Relaxed structures from a DFT study of S at the coincidence interface of Cu(111) with N-terminated WC-type TaN(0001)

They can include metastable forms and reference structures, such as a clean host or a free molecule. Learned potentials proposed many of the starting structures, and made any amorphous part.

A slab (Cu84N36STa27), relaxed in r2SCAN with the first 30 atoms held:
148
Lattice="7.5849 4.3791 0 -7.5849 4.3791 0 0 0 35.15" pbc="T T F"
Ta 0.838 1.462 13.418
Ta -1.683 2.925 13.418
Ta 3.374 2.925 13.418
Ta -4.218 4.389 13.418
Ta 0.839 4.39 13.418
Ta 5.895 4.39 13.418
Ta -1.69 5.841 13.418
Ta 3.366 5.841 13.418
Ta 0.846 7.304 13.418
N -3.373 2.926 14.565
N 1.684 2.925 14.565
N -0.845 7.305 14.565
N -0.845 1.466 14.683
N -5.901 4.385 14.675
N -0.845 4.385 14.675
N 4.212 4.385 14.675
N -3.373 5.845 14.683
N 1.684 5.845 14.683
Cu 0.448 0.782 16.236
Cu -0.899 2.927 16.236
Cu 4.157 2.927 16.236
Cu -4.612 5.067 16.236
Cu 0.445 5.067 16.236
Cu 5.502 5.067 16.236
Cu -2.08 5.161 16.236
Cu 2.977 5.161 16.236
Cu 1.629 7.306 16.236
Cu -3.373 2.926 16.441
Cu 1.684 2.925 16.441
Cu -0.845 7.305 16.441
N -0.843 1.464 6.496
N -3.372 2.924 6.496
N 1.685 2.924 6.496
N -5.9 4.384 6.496
N -0.843 4.384 6.496
N 4.213 4.383 6.496
N -3.372 5.843 6.496
N 1.685 5.843 6.496
N -0.843 7.303 6.496
Ta 0.841 1.467 7.539
Ta -1.688 2.927 7.539
Ta 3.369 2.927 7.539
Ta -4.216 4.386 7.539
Ta 0.841 4.387 7.539
Ta 5.897 4.386 7.539
Ta -1.688 5.846 7.539
Ta 3.369 5.846 7.539
Ta 0.841 7.306 7.539
N -0.845 1.466 9.104
N -3.373 2.926 9.104
N 1.684 2.926 9.104
N -5.901 4.386 9.104
N -0.845 4.386 9.104
N 4.212 4.386 9.104
N -3.373 5.846 9.104
N 1.684 5.846 9.104
N -0.845 7.305 9.104
Ta 0.841 1.466 10.51
Ta -1.688 2.926 10.509
Ta 3.369 2.926 10.51
Ta -4.216 4.385 10.51
Ta 0.841 4.385 10.51
Ta 5.898 4.385 10.51
Ta -1.687 5.845 10.51
Ta 3.369 5.845 10.509
Ta 0.841 7.305 10.509
N -0.845 1.466 11.932
N -3.373 2.925 11.926
N 1.684 2.926 11.926
N -5.901 4.385 11.931
N -0.845 4.385 11.931
N 4.212 4.385 11.931
N -3.373 5.845 11.932
N 1.684 5.845 11.931
N -0.845 7.305 11.926
Cu -5.902 4.386 18.297
Cu -0.846 4.384 18.299
Cu 4.212 4.385 18.297
Cu -2.103 2.176 18.366
Cu 0.398 2.2 18.366
Cu 2.952 2.173 18.365
Cu -3.358 4.4 18.366
Cu 1.697 4.402 18.365
Cu 6.753 4.401 18.365
Cu -2.13 6.58 18.366
Cu 0.426 6.553 18.365
Cu 2.926 6.579 18.367
Cu -0.846 1.467 20.434
Cu 1.681 1.458 20.416
Cu -4.641 3.661 20.41
Cu -2.102 3.657 20.416
Cu 0.415 3.661 20.411
Cu 2.955 3.656 20.405
Cu 5.472 3.662 20.416
Cu -3.374 5.845 20.434
Cu -0.849 5.838 20.411
Cu 1.682 5.845 20.436
Cu 4.209 5.838 20.41
Cu 0.426 8.037 20.405
Cu 0.421 0.734 22.483
Cu -3.372 2.927 22.477
Cu -0.842 2.929 22.49
Cu 1.686 2.929 22.471
Cu 4.211 2.93 22.482
Cu -4.636 5.115 22.489
Cu -2.107 5.117 22.491
Cu 0.418 5.115 22.488
Cu 2.95 5.114 22.482
Cu 5.475 5.118 22.489
Cu -0.841 7.306 22.471
Cu 1.684 7.31 22.482
Cu 0.426 2.195 24.545
Cu 2.951 2.196 24.546
Cu -5.899 4.386 24.549
Cu 1.684 4.384 24.547
Cu 4.212 4.389 24.549
Cu 6.741 4.389 24.546
Cu -2.107 6.583 24.545
Cu 0.418 6.577 24.546
Cu 2.945 6.575 24.544
Cu -2.108 2.201 24.555
Cu -3.369 4.385 24.555
Cu -0.845 4.386 24.557
Cu -0.835 1.483 26.616
Cu 1.699 1.461 26.604
Cu -4.624 3.647 26.617
Cu 0.413 3.648 26.617
Cu -2.106 3.659 26.636
Cu 2.95 3.659 26.587
Cu 5.478 3.674 26.604
Cu -3.355 5.848 26.616
Cu -0.856 5.846 26.616
Cu 1.673 5.841 26.602
Cu 4.21 5.863 26.617
Cu 0.422 8.037 26.587
Cu 0.443 0.723 28.631
Cu 1.71 2.918 28.63
Cu 4.21 2.955 28.631
Cu -4.646 5.126 28.648
Cu 0.433 5.125 28.646
Cu 2.93 5.102 28.629
Cu 5.479 5.105 28.648
Cu -0.84 7.334 28.63
Cu 1.661 7.299 28.629
Cu -3.43 2.895 28.725
Cu -0.783 2.893 28.725
Cu -2.108 5.188 28.725
S -2.105 3.659 30.322

A slab (Cu83N36STa27), relaxed in r2SCAN with the first 30 atoms held:
147
Lattice="7.5849 4.3791 0 -7.5849 4.3791 0 0 0 35.15" pbc="T T F"
Ta 0.838 1.462 13.418
Ta -1.683 2.925 13.418
Ta 3.374 2.925 13.418
Ta -4.218 4.389 13.418
Ta 0.839 4.39 13.418
Ta 5.895 4.39 13.418
Ta -1.69 5.841 13.418
Ta 3.366 5.841 13.418
Ta 0.846 7.304 13.418
N -3.373 2.926 14.565
N 1.684 2.925 14.565
N -0.845 7.305 14.565
N -0.845 1.466 14.683
N -5.901 4.385 14.675
N -0.845 4.385 14.675
N 4.212 4.385 14.675
N -3.373 5.845 14.683
N 1.684 5.845 14.683
Cu 0.448 0.782 16.236
Cu -0.899 2.927 16.236
Cu 4.157 2.927 16.236
Cu -4.612 5.067 16.236
Cu 0.445 5.067 16.236
Cu 5.502 5.067 16.236
Cu -2.08 5.161 16.236
Cu 2.977 5.161 16.236
Cu 1.629 7.306 16.236
Cu -3.373 2.926 16.441
Cu 1.684 2.925 16.441
Cu -0.845 7.305 16.441
N -0.844 1.464 6.496
N -3.372 2.924 6.496
N 1.685 2.924 6.496
N -5.9 4.383 6.496
N -0.844 4.384 6.496
N 4.213 4.383 6.496
N -3.372 5.843 6.496
N 1.685 5.843 6.496
N -0.844 7.303 6.496
Ta 0.84 1.467 7.539
Ta -1.688 2.927 7.539
Ta 3.369 2.927 7.539
Ta -4.216 4.386 7.539
Ta 0.84 4.386 7.539
Ta 5.897 4.386 7.539
Ta -1.688 5.846 7.539
Ta 3.369 5.846 7.539
Ta 0.84 7.306 7.539
N -0.845 1.466 9.103
N -3.373 2.926 9.104
N 1.683 2.926 9.104
N -5.902 4.386 9.103
N -0.845 4.386 9.103
N 4.212 4.386 9.103
N -3.373 5.845 9.103
N 1.683 5.845 9.103
N -0.845 7.305 9.104
Ta 0.841 1.466 10.509
Ta -1.688 2.925 10.509
Ta 3.369 2.925 10.509
Ta -4.216 4.385 10.509
Ta 0.841 4.385 10.509
Ta 5.898 4.385 10.509
Ta -1.687 5.845 10.509
Ta 3.369 5.845 10.509
Ta 0.841 7.305 10.509
N -0.845 1.466 11.931
N -3.373 2.925 11.925
N 1.684 2.925 11.925
N -5.901 4.385 11.931
N -0.845 4.385 11.931
N 4.212 4.385 11.931
N -3.373 5.845 11.931
N 1.684 5.845 11.931
N -0.845 7.305 11.925
Cu -5.902 4.382 18.297
Cu -0.847 4.385 18.297
Cu 4.213 4.385 18.298
Cu -2.103 2.175 18.366
Cu 0.398 2.2 18.367
Cu 2.953 2.174 18.367
Cu -3.36 4.4 18.365
Cu 1.698 4.4 18.367
Cu 6.755 4.4 18.367
Cu -2.131 6.579 18.366
Cu 0.424 6.553 18.365
Cu 2.926 6.578 18.366
Cu -0.847 1.464 20.434
Cu 1.679 1.456 20.411
Cu -4.644 3.659 20.412
Cu -2.103 3.658 20.411
Cu 0.413 3.66 20.41
Cu 2.954 3.656 20.411
Cu 5.47 3.66 20.412
Cu -3.375 5.843 20.436
Cu -0.849 5.835 20.412
Cu 1.682 5.845 20.436
Cu 4.208 5.836 20.412
Cu 0.427 8.033 20.411
Cu 0.422 0.735 22.487
Cu -3.37 2.926 22.469
Cu -0.843 2.927 22.486
Cu 1.686 2.925 22.466
Cu 4.215 2.926 22.486
Cu -4.636 5.113 22.489
Cu -2.104 5.114 22.489
Cu 0.42 5.116 22.488
Cu 2.95 5.116 22.486
Cu 5.476 5.114 22.487
Cu -0.842 7.306 22.469
Cu 1.686 7.31 22.491
Cu -2.116 2.192 24.548
Cu 0.422 2.195 24.544
Cu 2.949 2.194 24.544
Cu 1.685 4.385 24.541
Cu 4.213 4.383 24.549
Cu 6.735 4.379 24.548
Cu -2.099 6.57 24.55
Cu 0.42 6.581 24.549
Cu 2.95 6.585 24.55
Cu -5.902 4.391 24.56
Cu -3.366 4.38 24.55
Cu -0.841 4.38 24.553
Cu -0.852 1.459 26.593
Cu 1.687 1.484 26.61
Cu -2.094 3.639 26.613
Cu 5.463 3.641 26.611
Cu -4.636 3.672 26.616
Cu 0.433 3.652 26.599
Cu 2.947 3.655 26.587
Cu -3.365 5.839 26.597
Cu -0.828 5.832 26.612
Cu 4.198 5.835 26.609
Cu 1.684 5.85 26.596
Cu 0.416 8.051 26.614
Cu -2.111 5.108 28.634
Cu 2.948 5.116 28.648
Cu 5.47 5.106 28.627
Cu 1.681 7.292 28.634
Cu 0.409 0.716 28.673
Cu -3.371 2.921 28.652
Cu -0.846 2.918 28.665
Cu 4.207 2.918 28.654
Cu -4.631 5.098 28.675
Cu 0.416 5.118 28.66
Cu -0.849 7.297 28.652
S 1.625 2.814 28.936

A slab (Cu84N36STa27), relaxed in r2SCAN with the first 30 atoms held:
148
Lattice="7.5849 4.3791 0 -7.5849 4.3791 0 0 0 35.15" pbc="T T F"
Ta 0.838 1.462 13.418
Ta -1.683 2.925 13.418
Ta 3.374 2.925 13.418
Ta -4.218 4.389 13.418
Ta 0.839 4.39 13.418
Ta 5.895 4.39 13.418
Ta -1.69 5.841 13.418
Ta 3.366 5.841 13.418
Ta 0.846 7.304 13.418
N -3.373 2.926 14.565
N 1.684 2.925 14.565
N -0.845 7.305 14.565
N -0.845 1.466 14.683
N -5.901 4.385 14.675
N -0.845 4.385 14.675
N 4.212 4.385 14.675
N -3.373 5.845 14.683
N 1.684 5.845 14.683
Cu 0.448 0.782 16.236
Cu -0.899 2.927 16.236
Cu 4.157 2.927 16.236
Cu -4.612 5.067 16.236
Cu 0.445 5.067 16.236
Cu 5.502 5.067 16.236
Cu -2.08 5.161 16.236
Cu 2.977 5.161 16.236
Cu 1.629 7.306 16.236
Cu -3.373 2.926 16.441
Cu 1.684 2.925 16.441
Cu -0.845 7.305 16.441
S -1.312 3.577 5.02
N -0.86 4.364 6.357
N -0.802 1.403 6.484
N -3.45 2.931 6.484
N 1.654 2.919 6.49
N -5.904 4.382 6.489
N 4.209 4.382 6.493
N -3.366 5.817 6.49
N 1.645 5.835 6.487
N -0.835 7.267 6.488
Ta 0.843 1.467 7.532
Ta 3.367 2.921 7.538
Ta -4.217 4.388 7.533
Ta 5.877 4.369 7.545
Ta 3.364 5.819 7.545
Ta 0.841 7.306 7.512
Ta -1.712 2.884 7.558
Ta 0.876 4.391 7.586
Ta -1.7 5.879 7.587
N -0.848 4.38 9.049
N -0.858 1.478 9.098
N -3.355 2.921 9.098
N 1.693 2.933 9.111
N -5.902 4.384 9.103
N 4.215 4.39 9.121
N 1.691 5.834 9.106
N -3.371 5.857 9.111
N -0.858 7.306 9.107
Ta 0.84 1.467 10.507
Ta -1.686 2.928 10.508
Ta 3.369 2.927 10.513
Ta -4.214 4.385 10.507
Ta 0.84 4.383 10.51
Ta 5.896 4.386 10.512
Ta -1.688 5.843 10.51
Ta 3.371 5.845 10.512
Ta 0.84 7.304 10.505
N -0.844 1.467 11.931
N -3.372 2.927 11.925
N 1.682 2.925 11.926
N -5.902 4.384 11.927
N -0.845 4.385 11.932
N 4.213 4.386 11.932
N -3.373 5.843 11.932
N 1.682 5.846 11.93
N -0.843 7.304 11.924
Cu -5.903 4.384 18.298
Cu -0.846 4.384 18.298
Cu 4.211 4.384 18.298
Cu -2.104 2.175 18.366
Cu 0.397 2.2 18.365
Cu 2.953 2.175 18.366
Cu -3.359 4.401 18.365
Cu 1.698 4.401 18.365
Cu 6.754 4.401 18.366
Cu -2.131 6.579 18.365
Cu 0.425 6.554 18.366
Cu 2.926 6.579 18.365
Cu -0.847 1.466 20.435
Cu 1.679 1.458 20.412
Cu -4.643 3.66 20.411
Cu -2.103 3.656 20.411
Cu 0.414 3.66 20.411
Cu 2.953 3.656 20.411
Cu 5.47 3.66 20.411
Cu -3.375 5.845 20.435
Cu -0.849 5.837 20.412
Cu 1.682 5.845 20.435
Cu 4.207 5.837 20.411
Cu 0.425 8.035 20.412
Cu 0.42 0.735 22.487
Cu -3.373 2.925 22.474
Cu -0.845 2.928 22.486
Cu 1.683 2.925 22.474
Cu 4.212 2.928 22.486
Cu -4.64 5.114 22.487
Cu -2.109 5.114 22.487
Cu 0.417 5.114 22.487
Cu 2.948 5.114 22.487
Cu 5.474 5.114 22.487
Cu -0.845 7.305 22.474
Cu 1.683 7.307 22.486
Cu -2.11 2.196 24.549
Cu 0.42 2.197 24.549
Cu 2.946 2.196 24.549
Cu -3.374 4.385 24.549
Cu 1.683 4.385 24.549
Cu 6.74 4.385 24.549
Cu -2.108 6.576 24.549
Cu 0.418 6.575 24.549
Cu 2.948 6.576 24.549
Cu -5.902 4.386 24.551
Cu -0.846 4.386 24.551
Cu 4.211 4.386 24.551
Cu -0.844 1.467 26.608
Cu 1.685 1.467 26.609
Cu -4.636 3.657 26.609
Cu -2.108 3.657 26.609
Cu 0.421 3.657 26.609
Cu 2.949 3.657 26.609
Cu 5.477 3.657 26.609
Cu -3.372 5.847 26.608
Cu -0.844 5.846 26.609
Cu 1.685 5.847 26.608
Cu 4.213 5.846 26.609
Cu 0.421 8.036 26.609
Cu 0.419 0.737 28.65
Cu -3.373 2.926 28.65
Cu -0.845 2.926 28.65
Cu 1.684 2.926 28.65
Cu 4.212 2.926 28.65
Cu -4.637 5.116 28.65
Cu -2.109 5.116 28.65
Cu 0.419 5.116 28.65
Cu 2.948 5.116 28.65
Cu 5.476 5.116 28.65
Cu -0.845 7.305 28.65
Cu 1.683 7.306 28.65

A slab (Cu84N36STa27), relaxed in r2SCAN with the first 30 atoms held:
148
Lattice="7.5849 4.3791 0 -7.5849 4.3791 0 0 0 35.15" pbc="T T F"
Ta 0.838 1.462 13.418
Ta -1.683 2.925 13.418
Ta 3.374 2.925 13.418
Ta -4.218 4.389 13.418
Ta 0.839 4.39 13.418
Ta 5.895 4.39 13.418
Ta -1.69 5.841 13.418
Ta 3.366 5.841 13.418
Ta 0.846 7.304 13.418
N -3.373 2.926 14.565
N 1.684 2.925 14.565
N -0.845 7.305 14.565
N -0.845 1.466 14.683
N -5.901 4.385 14.675
N -0.845 4.385 14.675
N 4.212 4.385 14.675
N -3.373 5.845 14.683
N 1.684 5.845 14.683
Cu 0.448 0.782 16.236
Cu -0.899 2.927 16.236
Cu 4.157 2.927 16.236
Cu -4.612 5.067 16.236
Cu 0.445 5.067 16.236
Cu 5.502 5.067 16.236
Cu -2.08 5.161 16.236
Cu 2.977 5.161 16.236
Cu 1.629 7.306 16.236
Cu -3.373 2.926 16.441
Cu 1.684 2.925 16.441
Cu -0.845 7.305 16.441
S -1.687 2.925 3.359
Ta -1.687 2.925 5.535
N -0.814 1.412 6.395
N -3.434 2.925 6.396
N -0.815 4.437 6.397
N 1.67 2.925 6.517
N 4.219 4.397 6.517
N -3.366 5.832 6.517
N -5.865 4.447 6.584
N 1.72 5.781 6.584
N -0.917 7.304 6.584
Ta 3.369 2.925 7.471
Ta 0.764 1.458 7.579
Ta -4.184 4.314 7.579
Ta 0.763 4.393 7.58
Ta 5.943 4.448 7.58
Ta -1.642 5.782 7.581
Ta 3.401 5.916 7.58
Ta 0.841 7.304 7.615
N -0.789 1.369 9.141
N -3.485 2.926 9.141
N 1.675 2.926 9.09
N -5.911 4.368 9.14
N 4.216 4.393 9.09
N -0.789 4.482 9.141
N -3.369 5.838 9.09
N 1.674 5.862 9.141
N -0.825 7.305 9.141
Ta -1.688 2.926 10.397
Ta 0.841 1.459 10.521
Ta 3.369 2.926 10.504
Ta -4.222 4.382 10.521
Ta 0.841 4.393 10.521
Ta 5.904 4.382 10.521
Ta -1.681 5.849 10.522
Ta 3.363 5.849 10.521
Ta 0.841 7.305 10.549
N -0.85 1.475 11.92
N -3.362 2.926 11.914
N 1.691 2.926 11.932
N -5.899 4.39 11.949
N -0.85 4.377 11.919
N 4.208 4.379 11.937
N 1.686 5.841 11.95
N -3.377 5.851 11.938
N -0.849 7.305 11.944
Cu -5.903 4.384 18.299
Cu -0.846 4.384 18.298
Cu 4.211 4.384 18.299
Cu -2.104 2.175 18.366
Cu 0.397 2.2 18.365
Cu 2.953 2.175 18.366
Cu -3.359 4.401 18.365
Cu 1.698 4.4 18.366
Cu 6.754 4.401 18.366
Cu -2.131 6.579 18.366
Cu 0.425 6.554 18.366
Cu 2.926 6.579 18.365
Cu -0.847 1.465 20.435
Cu 1.679 1.457 20.412
Cu -4.643 3.66 20.412
Cu -2.103 3.656 20.411
Cu 0.414 3.66 20.412
Cu 2.953 3.656 20.412
Cu 5.47 3.66 20.412
Cu -3.375 5.844 20.436
Cu -0.849 5.836 20.412
Cu 1.682 5.844 20.435
Cu 4.207 5.836 20.412
Cu 0.425 8.035 20.412
Cu 0.419 0.735 22.487
Cu -3.373 2.925 22.474
Cu -0.845 2.927 22.487
Cu 1.683 2.925 22.474
Cu 4.211 2.927 22.487
Cu -4.64 5.114 22.487
Cu -2.109 5.114 22.487
Cu 0.417 5.114 22.487
Cu 2.948 5.114 22.487
Cu 5.474 5.114 22.487
Cu -0.845 7.304 22.474
Cu 1.683 7.306 22.487
Cu -2.11 2.195 24.549
Cu 0.42 2.196 24.549
Cu 2.946 2.195 24.549
Cu -3.374 4.384 24.549
Cu 1.683 4.384 24.549
Cu 6.739 4.384 24.549
Cu -2.109 6.575 24.549
Cu 0.418 6.575 24.549
Cu 2.948 6.575 24.549
Cu -5.902 4.385 24.551
Cu -0.846 4.385 24.551
Cu 4.211 4.385 24.551
Cu -0.844 1.466 26.608
Cu 1.685 1.466 26.61
Cu -4.636 3.656 26.61
Cu -2.108 3.656 26.61
Cu 0.42 3.656 26.61
Cu 2.949 3.656 26.609
Cu 5.477 3.656 26.61
Cu -3.372 5.846 26.608
Cu -0.844 5.845 26.61
Cu 1.685 5.846 26.608
Cu 4.213 5.845 26.61
Cu 0.42 8.035 26.609
Cu 0.419 0.736 28.651
Cu -3.373 2.925 28.651
Cu -0.845 2.926 28.651
Cu 1.684 2.925 28.651
Cu 4.211 2.925 28.651
Cu -4.638 5.115 28.651
Cu -2.109 5.115 28.651
Cu 0.419 5.115 28.651
Cu 2.947 5.115 28.651
Cu 5.476 5.115 28.651
Cu -0.845 7.304 28.651
Cu 1.683 7.305 28.651
